Relaxed structures: SrIr2Si2

One point defect at a time was put into SrIr2Si2: Ir vacancy; Ir interstitial; N interstitial. The perfect cell has 25 atoms. Its lattice was held, and the atoms relaxed.

A neutral Ir vacancy in SrIr2Si2 (I4/mmm), 25-atom cell, relaxed in r2SCAN:
{"group": "I-4", "cell": {"a": 9.232, "c": 10.471}, "sites": [["Ir", "2c", 0, 0.5, 0.25], ["Ir", "8g", 0.1002, 0.1945, 0.752], ["Ir", "8g", 0.1022, 0.2008, 0.247], ["Si", "4e", 0, 0, 0.1274], ["Si", "8g", 0.0966, 0.6926, 0.6524], ["Si", "8g", 0.0968, 0.7003, 0.3648], ["Sr", "2b", 0, 0, 0.5], ["Sr", "8g", 0.1016, 0.6957, 0.9968]]}

A neutral Ir vacancy in SrIr2Si2 (I4/mmm), 25-atom cell, relaxed in PBEsol:
{"group": "I-4", "cell": {"a": 9.184, "c": 10.313}, "sites": [["Ir", "2c", 0, 0.5, 0.25], ["Ir", "8g", 0.1009, 0.1941, 0.7508], ["Ir", "8g", 0.1024, 0.2011, 0.2481], ["Si", "4e", 0, 0, 0.1263], ["Si", "8g", 0.096, 0.691, 0.6489], ["Si", "8g", 0.0968, 0.6993, 0.3697], ["Sr", "2b", 0, 0, 0.5], ["Sr", "8g", 0.1014, 0.6969, 0.9967]]}

A neutral Ir interstitial in SrIr2Si2 (I4/mmm), 25-atom cell, relaxed in r2SCAN:
{"group": "C2/m", "cell": {"a": 13.056, "b": 10.471, "c": 9.232, "beta": 135.0}, "sites": [["Ir", "2d", 0, 0.5, 0.5], ["Ir", "4h", 0, 0.235, 0.5], ["Ir", "8j", 0.1034, 0.2568, 0.3076], ["Ir", "8j", 0.2002, 0.2629, 0.0962], ["Si", "4g", 0, 0.159, 0], ["Si", "8j", 0.0978, 0.3624, 0.785], ["Si", "8j", 0.1992, 0.1256, 0.602], ["Sr", "2b", 0, 0.5, 0], ["Sr", "4i", 0.0993, 0, 0.8103], ["Sr", "4i", 0.2437, 0, 0.3541]]}

A neutral Ir interstitial in SrIr2Si2 (I4/mmm), 25-atom cell, relaxed in PBEsol:
{"group": "C2/m", "cell": {"a": 12.988, "b": 10.313, "c": 9.184, "beta": 135.0}, "sites": [["Ir", "2d", 0, 0.5, 0.5], ["Ir", "4h", 0, 0.2353, 0.5], ["Ir", "8j", 0.1028, 0.2555, 0.3065], ["Ir", "8j", 0.1997, 0.2604, 0.0965], ["Si", "4g", 0, 0.1511, 0], ["Si", "8j", 0.0988, 0.3648, 0.7884], ["Si", "8j", 0.1997, 0.1243, 0.6027], ["Sr", "2b", 0, 0.5, 0], ["Sr", "4i", 0.0994, 0, 0.8089], ["Sr", "4i", 0.246, 0, 0.3587]]}

A neutral N interstitial in SrIr2Si2 (I4/mmm), 25-atom cell, relaxed in r2SCAN:
{"group": "I4/m", "cell": {"a": 9.232, "c": 10.471}, "sites": [["Ir", "4d", 0, 0.5, 0.25], ["Ir", "16i", 0.1031, 0.2043, 0.24], ["N", "2b", 0, 0, 0.5], ["Si", "4e", 0, 0, 0.3396], ["Si", "16i", 0.0997, 0.695, 0.1289], ["Sr", "2a", 0, 0, 0], ["Sr", "8h", 0.094, 0.7166, 0.5]]}

A neutral N interstitial in SrIr2Si2 (I4/mmm), 25-atom cell, relaxed in PBEsol:
{"group": "I4/m", "cell": {"a": 9.184, "c": 10.313}, "sites": [["Ir", "4d", 0, 0.5, 0.25], ["Ir", "16i", 0.1037, 0.2052, 0.2388], ["N", "2b", 0, 0, 0.5], ["Si", "4e", 0, 0, 0.3373], ["Si", "16i", 0.0995, 0.6945, 0.1253], ["Sr", "2a", 0, 0, 0], ["Sr", "8h", 0.0934, 0.7183, 0.5]]}

A neutral N interstitial in SrIr2Si2 (I4/mmm), 25-atom cell, relaxed in r2SCAN+SOC:
{"group": "I4/m", "cell": {"a": 9.229, "c": 10.454}, "sites": [["Ir", "4d", 0, 0.5, 0.25], ["Ir", "16i", 0.1032, 0.2044, 0.2398], ["N", "2b", 0, 0, 0.5], ["Si", "4e", 0, 0, 0.3394], ["Si", "16i", 0.0997, 0.695, 0.1284], ["Sr", "2a", 0, 0, 0], ["Sr", "8h", 0.094, 0.7167, 0.5]]}
